Relaxed structures from a DFT study of an adlayer of C2H5 on Al-terminated γ-TiAl(110)

They can include metastable forms and reference structures, such as a clean host or a free molecule. Learned potentials proposed many of the starting structures, and made any amorphous part.

A slab (Al48C18H45Ti36), relaxed in rev-vdW-DF2 with the first 48 atoms held:
147
Lattice="12.1905 0 0 -4.0635 11.2331 0 0 0 27.5" pbc="T T F"
Al 0 1.404 6
Al 4.064 1.404 6
Al 8.127 1.404 6
Al 0 4.212 6
Al 4.064 4.212 6
Al 8.127 4.212 6
Al 0 7.021 6
Al 4.064 7.021 6
Al 8.127 7.021 6
Al 0 9.829 6
Al 4.064 9.829 6
Al 8.127 9.829 6
Ti 2.032 0 7.404
Ti 6.095 0 7.404
Ti 10.159 0 7.404
Ti 2.032 2.808 7.404
Ti 6.095 2.808 7.404
Ti 10.159 2.808 7.404
Ti -2.032 5.617 7.404
Ti 2.032 5.617 7.404
Ti 6.095 5.617 7.404
Ti -2.032 8.425 7.404
Ti 2.032 8.425 7.404
Ti 6.095 8.425 7.404
Al 0 1.404 8.808
Al 4.064 1.404 8.808
Al 8.127 1.404 8.808
Al 0 4.212 8.808
Al 4.064 4.212 8.808
Al 8.127 4.212 8.808
Al 0 7.021 8.808
Al 4.064 7.021 8.808
Al 8.127 7.021 8.808
Al 0 9.829 8.808
Al 4.064 9.829 8.808
Al 8.127 9.829 8.808
Ti 2.032 0 10.212
Ti 6.095 0 10.212
Ti 10.159 0 10.212
Ti 2.032 2.808 10.212
Ti 6.095 2.808 10.212
Ti 10.159 2.808 10.212
Ti -2.032 5.617 10.212
Ti 2.032 5.617 10.212
Ti 6.095 5.617 10.212
Ti -2.032 8.425 10.212
Ti 2.032 8.425 10.212
Ti 6.095 8.425 10.212
Al 0.015 1.419 11.602
Al 4.047 1.38 11.634
Al 8.132 1.401 11.601
Al 0.019 4.246 11.638
Al 4.057 4.202 11.581
Al -0.005 7.036 11.591
Al 4.055 7.049 11.634
Al 0.002 9.817 11.601
Al 8.127 9.791 11.585
Al 8.136 4.204 11.69
Al 8.136 6.995 11.676
Al 4.05 9.861 11.676
Ti 10.233 0.047 12.935
Ti 6.037 2.74 13.017
Ti 2.026 2.814 12.959
Ti 6.051 5.573 12.981
Ti 2.076 5.662 12.985
Ti 6.062 8.412 13.008
Ti -2.067 11.185 12.991
Ti 6.036 0 13.118
Ti 10.252 2.856 13.06
Ti -1.959 5.61 13.124
Ti -2.028 8.379 13.086
Ti 2.022 8.488 13.095
Al 8.233 1.386 14.238
Al 4.037 4.192 14.253
Al 0.109 7.028 14.261
Al 8.035 9.783 14.25
Al -0.116 9.857 14.286
Al 7.984 4.169 14.537
Al 0.172 1.342 14.649
Al 3.748 1.43 14.714
Al 0.021 4.208 14.655
Al 4.167 6.989 14.658
H -2.621 7.863 14.912
C -1.836 7.031 15.044
H 2.605 9.012 14.953
Al 5.177 9.905 15.034
H 9.769 6.049 15.067
Al 7.053 7.017 15.09
C 1.829 9.85 15.077
H 2.427 10.826 15.064
H 1.694 3.744 16.386
H 1.444 5.459 16.356
C 7.98 3.866 16.537
C 0.9 4.505 16.489
C -1.367 7.269 16.508
C 1.376 9.678 16.555
C 0.115 1.156 16.664
C 3.669 1.509 16.738
H 7.451 2.909 16.668
H 10.016 3.11 16.701
C 3.95 6.777 16.683
H -0.364 6.862 16.723
H -1.339 8.349 16.714
H 3.601 4.613 16.796
H 1.259 8.61 16.786
H 0.421 10.18 16.779
H 7.786 10.256 16.824
H 7.596 0.738 16.892
H 2.897 2.28 16.911
H 2.909 7.06 16.926
H 8.396 8.133 16.91
H -2.676 10.625 16.923
H 11.316 1.5 17.005
H 7.332 4.62 17.006
H 5.291 5.083 17.026
C 7.477 7.528 16.991
C 4.799 10.185 16.988
H 3.213 0.575 17.112
H 0.847 1.86 17.083
H 6.679 8.284 17.098
H 9.299 1.079 17.213
H 5.383 2.785 17.19
C 9.343 3.821 17.206
H 9.852 4.793 17.156
C 4.255 5.387 17.237
H -2.049 6.801 17.232
H 4.588 7.512 17.196
C -3.676 10.991 17.21
H 4.035 9.464 17.314
H 2.113 10.096 17.255
C 8.489 0.367 17.422
H 5.675 1.073 17.494
H 5.719 9.882 17.518
C 4.912 1.861 17.551
C 0.33 4.437 17.908
H -0.2 3.497 18.105
H -0.373 5.253 18.128
H 9.29 3.535 18.273
H 4.109 5.321 18.331
H 8.362 6.018 18.332
C 7.525 6.728 18.297
H -3.746 10.938 18.312
H 8.265 0.436 18.501
H 6.604 6.156 18.471
H 4.681 2.009 18.621
H 1.146 4.512 18.65
H 7.646 7.411 19.156

A slab (Al48C18H45Ti36), relaxed in rev-vdW-DF2 with the first 48 atoms held:
147
Lattice="12.1905 0 0 -4.0635 11.2331 0 0 0 27.5" pbc="T T F"
Al 0 1.404 6
Al 4.064 1.404 6
Al 8.127 1.404 6
Al 0 4.212 6
Al 4.064 4.212 6
Al 8.127 4.212 6
Al 0 7.021 6
Al 4.064 7.021 6
Al 8.127 7.021 6
Al 0 9.829 6
Al 4.064 9.829 6
Al 8.127 9.829 6
Ti 2.032 0 7.404
Ti 6.095 0 7.404
Ti 10.159 0 7.404
Ti 2.032 2.808 7.404
Ti 6.095 2.808 7.404
Ti 10.159 2.808 7.404
Ti -2.032 5.617 7.404
Ti 2.032 5.617 7.404
Ti 6.095 5.617 7.404
Ti -2.032 8.425 7.404
Ti 2.032 8.425 7.404
Ti 6.095 8.425 7.404
Al 0 1.404 8.808
Al 4.064 1.404 8.808
Al 8.127 1.404 8.808
Al 0 4.212 8.808
Al 4.064 4.212 8.808
Al 8.127 4.212 8.808
Al 0 7.021 8.808
Al 4.064 7.021 8.808
Al 8.127 7.021 8.808
Al 0 9.829 8.808
Al 4.064 9.829 8.808
Al 8.127 9.829 8.808
Ti 2.032 0 10.212
Ti 6.095 0 10.212
Ti 10.159 0 10.212
Ti 2.032 2.808 10.212
Ti 6.095 2.808 10.212
Ti 10.159 2.808 10.212
Ti -2.032 5.617 10.212
Ti 2.032 5.617 10.212
Ti 6.095 5.617 10.212
Ti -2.032 8.425 10.212
Ti 2.032 8.425 10.212
Ti 6.095 8.425 10.212
Al 0.014 1.413 11.612
Al 4.047 1.383 11.634
Al 8.126 1.405 11.604
Al 0.019 4.238 11.632
Al 4.061 4.206 11.583
Al -0.002 7.032 11.589
Al 4.055 7.048 11.635
Al 0.003 9.814 11.595
Al 8.134 9.788 11.584
Al 8.128 4.215 11.692
Al 8.137 6.997 11.681
Al 4.04 9.857 11.665
Ti 10.199 0.033 12.899
Ti 6.034 2.747 13.022
Ti 2.019 2.811 12.964
Ti 6.044 5.592 12.98
Ti 2.067 5.654 12.985
Ti 6.051 8.436 13.021
Ti -2.059 11.178 13.004
Ti 6.027 -0.001 13.108
Ti 10.226 2.85 13.051
Ti -1.944 5.592 13.117
Ti -2.014 8.367 13.092
Ti 2.021 8.481 13.089
Al 8.246 1.37 14.246
Al 8.059 9.806 14.237
Al 4.044 4.199 14.256
Al 0.121 7.012 14.264
Al -0.11 9.845 14.278
Al 8.076 4.125 14.53
Al 0.272 1.333 14.641
Al 3.868 1.438 14.672
Al 0.066 4.206 14.651
Al 4.148 6.972 14.67
C -1.833 7.003 15.039
H -2.611 7.841 14.952
H 2.599 9 14.953
H 2.443 10.811 15.05
H 9.76 6.028 15.053
Al 6.987 7.273 15.126
C 1.831 9.845 15.054
Al 5.179 9.924 15.055
H 11.022 0.325 16.41
C 11.752 1.148 16.527
H 7.063 3.078 16.54
H 1.522 3.49 16.509
C 7.682 3.99 16.509
H 1.464 5.225 16.475
C -1.288 7.181 16.484
C 1.314 9.692 16.516
C 0.812 4.336 16.556
H -0.284 6.745 16.636
C 3.699 1.449 16.689
H 11.131 2.041 16.703
C 3.795 6.759 16.678
H -1.225 8.249 16.731
H 0.258 9.992 16.653
H 3.66 4.561 16.755
H 7.003 4.803 16.802
H 2.719 6.985 16.79
H 1.395 8.644 16.835
H 2.885 2.176 16.859
H -3.251 9.001 16.934
H 3.259 0.479 16.979
H 7.872 0.877 16.975
C 4.654 10.078 16.989
C 7.512 7.329 17.059
H 3.745 9.468 17.084
H 9.51 3.035 17.202
H -1.941 6.696 17.224
H 4.327 7.541 17.239
H 1.882 10.32 17.216
C 4.1 5.406 17.318
H 8.203 6.503 17.279
H 5.764 1.186 17.389
H 5.182 5.218 17.374
H 5.181 2.846 17.466
C 8.849 3.868 17.478
H 9.479 4.77 17.488
H 7.357 9.467 17.541
H 1.117 0.003 17.562
C 8.485 0.22 17.619
C 4.875 1.799 17.596
H 6.593 7.089 17.625
C 8.097 8.655 17.555
H 5.408 9.522 17.572
C 0.454 0.865 17.733
H 9.428 0.753 17.795
C 0.132 4.33 17.927
H 1.098 1.718 17.981
H -0.519 3.46 18.076
H -0.485 5.22 18.104
H 3.698 5.325 18.344
H 8.514 3.693 18.517
H 7.961 0.148 18.588
H -0.146 0.64 18.634
H 8.472 8.583 18.591
H 4.628 1.664 18.664
H 0.889 4.306 18.731

A slab (Al48C18H45Ti36), relaxed in rev-vdW-DF2 with the first 48 atoms held:
147
Lattice="12.1905 0 0 -4.0635 11.2331 0 0 0 27.5" pbc="T T F"
Al 0 1.404 6
Al 4.064 1.404 6
Al 8.127 1.404 6
Al 0 4.212 6
Al 4.064 4.212 6
Al 8.127 4.212 6
Al 0 7.021 6
Al 4.064 7.021 6
Al 8.127 7.021 6
Al 0 9.829 6
Al 4.064 9.829 6
Al 8.127 9.829 6
Ti 2.032 0 7.404
Ti 6.095 0 7.404
Ti 10.159 0 7.404
Ti 2.032 2.808 7.404
Ti 6.095 2.808 7.404
Ti 10.159 2.808 7.404
Ti -2.032 5.617 7.404
Ti 2.032 5.617 7.404
Ti 6.095 5.617 7.404
Ti -2.032 8.425 7.404
Ti 2.032 8.425 7.404
Ti 6.095 8.425 7.404
Al 0 1.404 8.808
Al 4.064 1.404 8.808
Al 8.127 1.404 8.808
Al 0 4.212 8.808
Al 4.064 4.212 8.808
Al 8.127 4.212 8.808
Al 0 7.021 8.808
Al 4.064 7.021 8.808
Al 8.127 7.021 8.808
Al 0 9.829 8.808
Al 4.064 9.829 8.808
Al 8.127 9.829 8.808
Ti 2.032 0 10.212
Ti 6.095 0 10.212
Ti 10.159 0 10.212
Ti 2.032 2.808 10.212
Ti 6.095 2.808 10.212
Ti 10.159 2.808 10.212
Ti -2.032 5.617 10.212
Ti 2.032 5.617 10.212
Ti 6.095 5.617 10.212
Ti -2.032 8.425 10.212
Ti 2.032 8.425 10.212
Ti 6.095 8.425 10.212
Al 0.013 1.415 11.607
Al 4.044 1.386 11.634
Al 8.128 1.407 11.595
Al 0.021 4.239 11.637
Al 4.056 4.205 11.585
Al 0.004 7.028 11.595
Al 4.054 7.053 11.638
Al 0 9.817 11.588
Al 8.132 9.787 11.578
Al 8.136 4.207 11.697
Al 8.133 6.998 11.686
Al 4.039 9.862 11.666
Ti 10.205 0.038 12.903
Ti 2.019 2.81 12.978
Ti 6.036 2.752 13.023
Ti 6.046 5.578 12.981
Ti 2.074 5.659 12.996
Ti 6.048 8.447 13.025
Ti -2.062 11.181 13.001
Ti 6.024 0.006 13.095
Ti 10.245 2.858 13.063
Ti -1.949 5.595 13.126
Ti -2.003 8.363 13.084
Ti 2.01 8.489 13.082
Al 8.23 1.39 14.227
Al 8.067 9.778 14.226
Al 4.036 4.206 14.263
Al 0.134 7.005 14.286
Al -0.12 9.852 14.271
Al 0.21 1.325 14.646
Al 8.015 4.16 14.583
Al 3.812 1.433 14.685
Al 0.138 4.237 14.679
Al 4.168 7.003 14.652
H -2.632 7.84 14.924
C -1.84 7.016 15.022
Al 7.053 7.109 15.044
H 2.59 9.02 14.953
C 1.816 9.858 15.041
H 9.771 6.03 15.063
Al 5.252 9.892 15.115
H 2.424 10.823 15.051
H 7.202 11.1 16.378
C 11.818 0.815 16.536
H 1.626 3.505 16.477
C -1.281 7.241 16.451
C 1.243 9.698 16.481
H 7.559 2.796 16.643
C 8 3.806 16.588
C 0.649 3.996 16.644
H -0.229 6.929 16.576
H 0.152 9.874 16.56
C 3.863 1.488 16.708
C 3.965 6.877 16.68
H -1.332 8.307 16.707
H 8.064 0.067 16.774
H 10.064 3.172 16.798
H 3.511 4.737 16.841
H 1.418 8.676 16.845
H 11.031 1.519 16.853
H 2.945 7.224 16.921
H 8.874 8.924 16.895
C 4.46 10.303 16.93
H 3.069 2.21 16.97
H -0.013 3.207 17.022
C 7.591 7.139 16.971
H 3.618 9.6 16.995
H 3.499 0.524 17.098
H 6.012 1.264 17.102
H 5.437 2.925 17.14
H 7.27 4.465 17.085
H 5.22 5.135 17.085
H 8.349 6.367 17.158
H -1.843 6.677 17.208
H 4.644 7.599 17.162
H 1.698 10.411 17.181
C 9.332 3.801 17.324
C 4.195 5.489 17.276
H -2.628 11.122 17.343
C 5.159 1.895 17.4
H 9.784 4.802 17.39
H 1.374 5.929 17.427
H 6.701 6.804 17.534
C 8.056 8.496 17.497
H 7.246 9.234 17.474
C 0.651 0.599 17.649
C 0.813 5.038 17.752
H 1.155 1.534 17.928
H -0.158 5.372 18.145
C 5.153 10.311 18.297
H 6.023 10.981 18.326
H 9.241 3.419 18.358
H 4.036 5.46 18.369
H 5.082 1.844 18.501
H 8.417 8.448 18.54
H 0.183 0.192 18.562
H 1.368 4.614 18.607
H 5.487 9.306 18.593
H 4.453 10.655 19.078

A slab (Al48C24H60Ti36), relaxed in rev-vdW-DF2 with the first 48 atoms held:
168
Lattice="12.1905 0 0 -4.0635 11.2331 0 0 0 27.5" pbc="T T F"
Al 0 1.404 6
Al 4.064 1.404 6
Al 8.127 1.404 6
Al 0 4.212 6
Al 4.064 4.212 6
Al 8.127 4.212 6
Al 0 7.021 6
Al 4.064 7.021 6
Al 8.127 7.021 6
Al 0 9.829 6
Al 4.064 9.829 6
Al 8.127 9.829 6
Ti 2.032 0 7.404
Ti 6.095 0 7.404
Ti 10.159 0 7.404
Ti 2.032 2.808 7.404
Ti 6.095 2.808 7.404
Ti 10.159 2.808 7.404
Ti -2.032 5.617 7.404
Ti 2.032 5.617 7.404
Ti 6.095 5.617 7.404
Ti -2.032 8.425 7.404
Ti 2.032 8.425 7.404
Ti 6.095 8.425 7.404
Al 0 1.404 8.808
Al 4.064 1.404 8.808
Al 8.127 1.404 8.808
Al 0 4.212 8.808
Al 4.064 4.212 8.808
Al 8.127 4.212 8.808
Al 0 7.021 8.808
Al 4.064 7.021 8.808
Al 8.127 7.021 8.808
Al 0 9.829 8.808
Al 4.064 9.829 8.808
Al 8.127 9.829 8.808
Ti 2.032 0 10.212
Ti 6.095 0 10.212
Ti 10.159 0 10.212
Ti 2.032 2.808 10.212
Ti 6.095 2.808 10.212
Ti 10.159 2.808 10.212
Ti -2.032 5.617 10.212
Ti 2.032 5.617 10.212
Ti 6.095 5.617 10.212
Ti -2.032 8.425 10.212
Ti 2.032 8.425 10.212
Ti 6.095 8.425 10.212
Al 4.076 4.217 11.529
Al 8.124 9.838 11.545
Al 4.077 1.402 11.632
Al 8.121 4.218 11.598
Al 4.077 7.036 11.642
Al 8.128 7.03 11.627
Al -0.006 9.831 11.623
Al 0 1.412 11.651
Al 8.126 1.402 11.653
Al -0.004 4.22 11.675
Al 0.002 7.018 11.661
Al 4.062 9.837 11.674
Ti 2.061 5.633 12.946
Ti 10.151 0.024 12.984
Ti 6.094 0.054 12.994
Ti 2.037 2.771 12.974
Ti 10.134 5.676 12.962
Ti 6.097 8.41 12.987
Ti 2.049 0.029 13.111
Ti 6.109 2.838 13.086
Ti 10.166 2.803 13.053
Ti 6.122 5.643 13.103
Ti 2.066 8.415 13.067
Ti -2.05 8.452 13.082
Al 3.962 4.212 14.09
Al 8.024 9.839 14.114
Al 8.259 4.256 14.227
Al 0.144 9.848 14.278
Al 0.057 7.06 14.478
Al -0.079 1.387 14.618
Al 4.061 1.481 14.568
Al 8.133 1.496 14.61
Al 4.022 6.988 14.635
Al 8.156 7.071 14.616
H 1.282 5.057 14.671
H 1.367 3.271 14.772
C 2.026 4.206 14.797
H 5.33 8.967 14.766
H 5.44 10.747 14.806
C 6.09 9.812 14.862
H 5.826 3.283 15.007
H 5.82 5.155 15.119
H -2.23 8.919 15.069
C 6.476 4.224 15.184
H -2.221 10.766 15.178
C -1.582 9.835 15.321
Al 10.563 3.524 15.494
Al 2.425 9.028 15.531
C 2.543 4.332 16.239
H 0.097 5.156 16.176
C -0.108 6.233 16.332
C 6.613 9.717 16.307
H 3.525 3.841 16.384
H 5.774 6.985 16.4
H 4.099 10.974 16.403
C 8.403 0.811 16.543
C 4.555 1.314 16.546
H 1.617 1.393 16.478
H 5.604 1.648 16.489
H 2.662 5.386 16.494
H 6.955 8.7 16.509
H 7.456 10.403 16.48
H 4.653 0.218 16.57
H 9.507 0.833 16.576
C 0.535 1.556 16.609
H 9.012 5.85 16.606
H -1.161 6.269 16.627
C 8.685 6.906 16.611
C 4.698 7.099 16.617
H -2.557 7.46 16.561
C 6.757 4.08 16.693
H 0.456 2.644 16.778
H 7.484 3.283 16.867
H 4.597 8.166 16.88
C -1.471 9.704 16.854
H 1.882 3.858 16.981
H 7.143 5.011 17.115
H 1.728 7.13 17.149
H -0.868 8.83 17.125
H 5.85 9.978 17.057
H 5.847 3.806 17.247
H -2.464 9.569 17.31
H -1.017 10.593 17.305
H 2.232 10.733 17.309
C 2.171 9.645 17.42
C 10.255 3.563 17.47
C 0.761 6.729 17.49
H 9.246 3.987 17.599
H 1.1 9.452 17.597
H 10.134 2.486 17.654
H 4.626 5.231 17.774
C 0.081 0.881 17.911
C 7.887 1.214 17.933
C 3.961 1.755 17.888
C 4.38 6.294 17.881
H 11.178 0.832 18.026
H 6.793 1.255 18.001
H 2.891 1.524 17.989
C 8.064 7.202 17.985
H -3.608 11.086 18
H 4.063 2.836 18.069
H 7.047 6.806 18.111
H 0.269 7.537 18.052
H 0.987 5.936 18.219
H 3.328 6.348 18.184
H 8.008 8.281 18.194
H 8.26 2.19 18.262
H 0.022 3.893 18.439
H 4.041 9.345 18.547
C -1.044 4.137 18.572
H -1.125 5.23 18.627
H 8.228 0.487 18.691
H 4.478 1.254 18.727
H 4.967 6.671 18.738
C 2.952 9.234 18.669
H 0.466 1.427 18.79
H 8.682 6.763 18.789
H 2.763 8.191 18.952
H 2.661 9.859 19.53
H -1.341 3.739 19.558

A slab (Al48C24H60Ti36), relaxed in rev-vdW-DF2 with the first 48 atoms held:
168
Lattice="12.1905 0 0 -4.0635 11.2331 0 0 0 27.5" pbc="T T F"
Al 0 1.404 6
Al 4.064 1.404 6
Al 8.127 1.404 6
Al 0 4.212 6
Al 4.064 4.212 6
Al 8.127 4.212 6
Al 0 7.021 6
Al 4.064 7.021 6
Al 8.127 7.021 6
Al 0 9.829 6
Al 4.064 9.829 6
Al 8.127 9.829 6
Ti 2.032 0 7.404
Ti 6.095 0 7.404
Ti 10.159 0 7.404
Ti 2.032 2.808 7.404
Ti 6.095 2.808 7.404
Ti 10.159 2.808 7.404
Ti -2.032 5.617 7.404
Ti 2.032 5.617 7.404
Ti 6.095 5.617 7.404
Ti -2.032 8.425 7.404
Ti 2.032 8.425 7.404
Ti 6.095 8.425 7.404
Al 0 1.404 8.808
Al 4.064 1.404 8.808
Al 8.127 1.404 8.808
Al 0 4.212 8.808
Al 4.064 4.212 8.808
Al 8.127 4.212 8.808
Al 0 7.021 8.808
Al 4.064 7.021 8.808
Al 8.127 7.021 8.808
Al 0 9.829 8.808
Al 4.064 9.829 8.808
Al 8.127 9.829 8.808
Ti 2.032 0 10.212
Ti 6.095 0 10.212
Ti 10.159 0 10.212
Ti 2.032 2.808 10.212
Ti 6.095 2.808 10.212
Ti 10.159 2.808 10.212
Ti -2.032 5.617 10.212
Ti 2.032 5.617 10.212
Ti 6.095 5.617 10.212
Ti -2.032 8.425 10.212
Ti 2.032 8.425 10.212
Ti 6.095 8.425 10.212
Al 4.069 4.202 11.55
Al 4.098 1.408 11.648
Al 8.119 1.397 11.624
Al 8.112 4.214 11.575
Al 4.067 7.003 11.648
Al 8.123 7.032 11.626
Al 0.014 9.839 11.56
Al 4.037 9.809 11.611
Al -0.002 1.406 11.68
Al 0.007 4.219 11.659
Al 0.008 7.035 11.657
Al 8.12 9.84 11.654
Ti 2.065 0.036 12.975
Ti 2.047 2.798 13.017
Ti 10.137 2.816 12.958
Ti 2.02 5.643 13.024
Ti -2.035 5.676 12.965
Ti 6.101 8.357 12.986
Ti -2.064 8.459 13.013
Ti 6.065 11.222 12.995
Ti 6.162 0.004 13.131
Ti 6.171 2.785 13.1
Ti 6.149 5.59 13.107
Ti 2.058 8.399 13.111
Al 3.961 4.19 14.101
Al -0.12 9.848 14.136
Al 8.281 4.212 14.206
Al 4.204 9.783 14.273
Al 4.04 1.385 14.618
Al 4.073 6.954 14.604
Al 8.32 1.428 14.667
Al -0.235 7.038 14.651
Al 8.067 7.023 14.656
Al 11.643 1.381 14.761
H -2.742 9.021 14.83
H -2.862 10.808 14.758
H 1.31 3.349 14.861
C 2.053 4.196 14.927
H 1.412 5.144 14.868
C -2.097 9.971 14.864
H 5.844 3.219 15.013
H 5.789 5.131 15.001
C 6.46 4.193 15.109
Al -1.301 4.273 15.136
H 1.773 8.878 15.057
H 1.844 10.754 15.083
Al 6.811 9.945 15.182
C 2.442 9.788 15.275
H 1.514 1.49 16.22
C -1.565 10.102 16.3
C 2.62 4.172 16.364
H 3.612 4.658 16.432
H 9.722 6.263 16.407
H -0.517 9.758 16.412
H 5.665 1.072 16.527
C 0.478 1.735 16.511
H 5.667 6.756 16.535
H 1.524 7.053 16.484
H -2.825 7.934 16.538
C 8.732 1.016 16.641
C 4.665 1.533 16.6
H 0.473 2.834 16.575
C 6.754 4.227 16.62
C 0.439 6.889 16.596
C 8.879 6.951 16.574
C 4.624 7.113 16.588
H 4.742 8.211 16.618
H 4.657 11.146 16.587
H -1.58 11.15 16.605
H 9.817 1.225 16.657
H 4.883 2.609 16.651
H 2.727 3.145 16.72
H 0.343 5.804 16.771
C 2.454 9.745 16.819
H 7.255 3.308 16.929
H 7.391 5.079 16.859
H 6.982 8.346 16.978
H -2.131 9.513 17.036
H 10.413 2.865 17.063
C 10.501 3.959 17.082
H 9.453 4.31 17.134
H 1.986 4.729 17.07
C 7.048 9.432 17.097
H 5.832 4.327 17.219
H 2.757 8.757 17.177
H 1.449 9.95 17.217
H 3.12 10.492 17.253
H 8.103 9.615 17.352
C 0.2 1.216 17.921
C 4.021 6.666 17.927
C -0.06 7.584 17.866
H 0.182 8.652 17.896
H 0.398 0.143 18.021
C 4.042 1.16 17.951
H 7.038 1.438 17.999
C 8.138 1.445 17.988
C 8.338 6.739 18.008
H 2.93 6.793 17.987
H -1.148 7.497 17.992
H 4.003 0.075 18.125
H 3.015 1.539 18.074
H 4.223 5.605 18.143
H 7.241 6.772 18.1
H 5.107 9.59 18.117
H 11.351 1.388 18.235
H 8.462 2.459 18.268
H 0.107 4.143 18.342
C 6.17 9.814 18.29
C -0.972 4.364 18.369
H 8.658 5.768 18.418
H 6.24 10.877 18.545
H -1.083 5.432 18.583
H 0.836 1.734 18.66
H 8.724 7.508 18.697
H 8.469 0.779 18.803
H 4.635 1.585 18.78
H 0.408 7.142 18.765
H 4.462 7.237 18.763
H 10.807 3.815 19.235
H 6.473 9.241 19.185

A slab (Al48C24H60Ti36), relaxed in rev-vdW-DF2 with the first 48 atoms held:
168
Lattice="12.1905 0 0 -4.0635 11.2331 0 0 0 27.5" pbc="T T F"
Al 0 1.404 6
Al 4.064 1.404 6
Al 8.127 1.404 6
Al 0 4.212 6
Al 4.064 4.212 6
Al 8.127 4.212 6
Al 0 7.021 6
Al 4.064 7.021 6
Al 8.127 7.021 6
Al 0 9.829 6
Al 4.064 9.829 6
Al 8.127 9.829 6
Ti 2.032 0 7.404
Ti 6.095 0 7.404
Ti 10.159 0 7.404
Ti 2.032 2.808 7.404
Ti 6.095 2.808 7.404
Ti 10.159 2.808 7.404
Ti -2.032 5.617 7.404
Ti 2.032 5.617 7.404
Ti 6.095 5.617 7.404
Ti -2.032 8.425 7.404
Ti 2.032 8.425 7.404
Ti 6.095 8.425 7.404
Al 0 1.404 8.808
Al 4.064 1.404 8.808
Al 8.127 1.404 8.808
Al 0 4.212 8.808
Al 4.064 4.212 8.808
Al 8.127 4.212 8.808
Al 0 7.021 8.808
Al 4.064 7.021 8.808
Al 8.127 7.021 8.808
Al 0 9.829 8.808
Al 4.064 9.829 8.808
Al 8.127 9.829 8.808
Ti 2.032 0 10.212
Ti 6.095 0 10.212
Ti 10.159 0 10.212
Ti 2.032 2.808 10.212
Ti 6.095 2.808 10.212
Ti 10.159 2.808 10.212
Ti -2.032 5.617 10.212
Ti 2.032 5.617 10.212
Ti 6.095 5.617 10.212
Ti -2.032 8.425 10.212
Ti 2.032 8.425 10.212
Ti 6.095 8.425 10.212
Al 4.071 4.218 11.548
Al 8.135 9.835 11.548
Al 4.085 1.426 11.644
Al 8.116 1.403 11.617
Al 8.122 4.227 11.589
Al -0.011 7.02 11.617
Al 8.148 7.043 11.644
Al -0.005 9.843 11.589
Al 0.004 1.39 11.67
Al -0.007 4.192 11.655
Al 4.067 7.007 11.67
Al 4.057 9.809 11.655
Ti 6.126 0.052 12.983
Ti 2.033 2.775 13.017
Ti 10.128 2.759 12.984
Ti 1.977 5.606 13.027
Ti -2.001 5.669 12.983
Ti 2.001 8.375 12.984
Ti 6.096 8.392 13.017
Ti 6.04 11.223 13.027
Ti 2.11 0.036 13.103
Ti 6.151 2.866 13.1
Ti 6.173 5.652 13.103
Ti -1.976 8.482 13.1
Al 3.962 4.23 14.108
Al 8.026 9.847 14.108
Al 8.294 4.233 14.23
Al 0.167 9.85 14.23
Al -0.199 1.391 14.623
Al 4.167 1.456 14.63
Al 3.864 7.008 14.623
Al 8.231 7.072 14.63
Al 8.015 1.392 14.691
Al -0.112 7.009 14.691
H 1.308 3.273 14.807
H 5.372 8.89 14.807
C 2.044 4.148 14.884
H 1.38 5.081 14.861
C 6.107 9.764 14.884
H 5.443 10.698 14.861
H 5.829 3.368 15.014
H 5.829 5.263 15.02
H -2.298 8.985 15.014
H -2.298 10.88 15.021
Al -1.238 4.298 15.116
C 6.479 4.32 15.143
C -1.648 9.937 15.144
Al 2.826 9.915 15.116
C 2.625 4.05 16.306
C 6.689 9.667 16.306
H 3.653 4.463 16.383
H 7.717 10.079 16.383
H 9.672 1.064 16.529
H 1.575 1.189 16.451
H 5.755 1.865 16.531
H 1.545 6.68 16.529
H 5.639 6.805 16.451
H -2.373 7.482 16.531
H 5.068 0.299 16.643
C 4.778 1.361 16.61
C 0.521 1.486 16.574
H 2.681 3.005 16.61
H 9.131 5.915 16.643
C 8.841 6.977 16.61
C 4.585 7.103 16.574
H 6.744 8.622 16.61
C 8.577 1.018 16.652
H 0.564 2.58 16.699
C 6.697 4.304 16.67
H 0.232 5.556 16.733
C 0.45 6.635 16.652
H 4.627 8.196 16.698
C -1.43 9.921 16.671
H 4.295 11.172 16.733
H 10.502 2.707 16.884
H 2.375 8.323 16.884
H 7.339 3.469 16.956
C 10.561 3.796 17.012
H 9.503 4.117 17.045
H 2.04 4.617 17.046
H 7.16 5.235 17.01
H -0.788 9.086 16.957
C 2.435 9.412 17.012
H 1.376 9.734 17.046
H 6.104 10.234 17.046
H -0.967 10.852 17.01
H 5.744 4.185 17.211
H -2.383 9.802 17.211
C 0.002 0.916 17.901
C 4.066 6.533 17.901
C 8.208 1.622 18.013
C 4.151 1.722 17.965
H 4.258 5.456 18.009
C 0.081 7.239 18.013
C 8.214 7.339 17.965
H -3.869 11.073 18.009
H 11.113 1.064 18.05
H 3.1 1.407 18.068
H 8.586 2.644 18.14
H 2.986 6.68 18.05
H 7.163 7.023 18.068
H 0.459 8.261 18.14
H 7.122 1.643 18.187
H 4.174 2.805 18.161
H -1.005 7.26 18.186
H 8.237 8.421 18.161
H 0.104 3.973 18.361
C -0.989 4.116 18.36
H 4.168 9.59 18.361
C 3.074 9.732 18.36
H -1.184 5.151 18.663
H 2.88 10.767 18.663
H 8.652 1.029 18.831
H 4.705 1.246 18.794
H 0.508 1.405 18.753
H 0.525 6.645 18.831
H 8.768 6.862 18.794
H 4.571 7.021 18.753
H 10.796 3.463 19.152
H 2.67 9.079 19.152
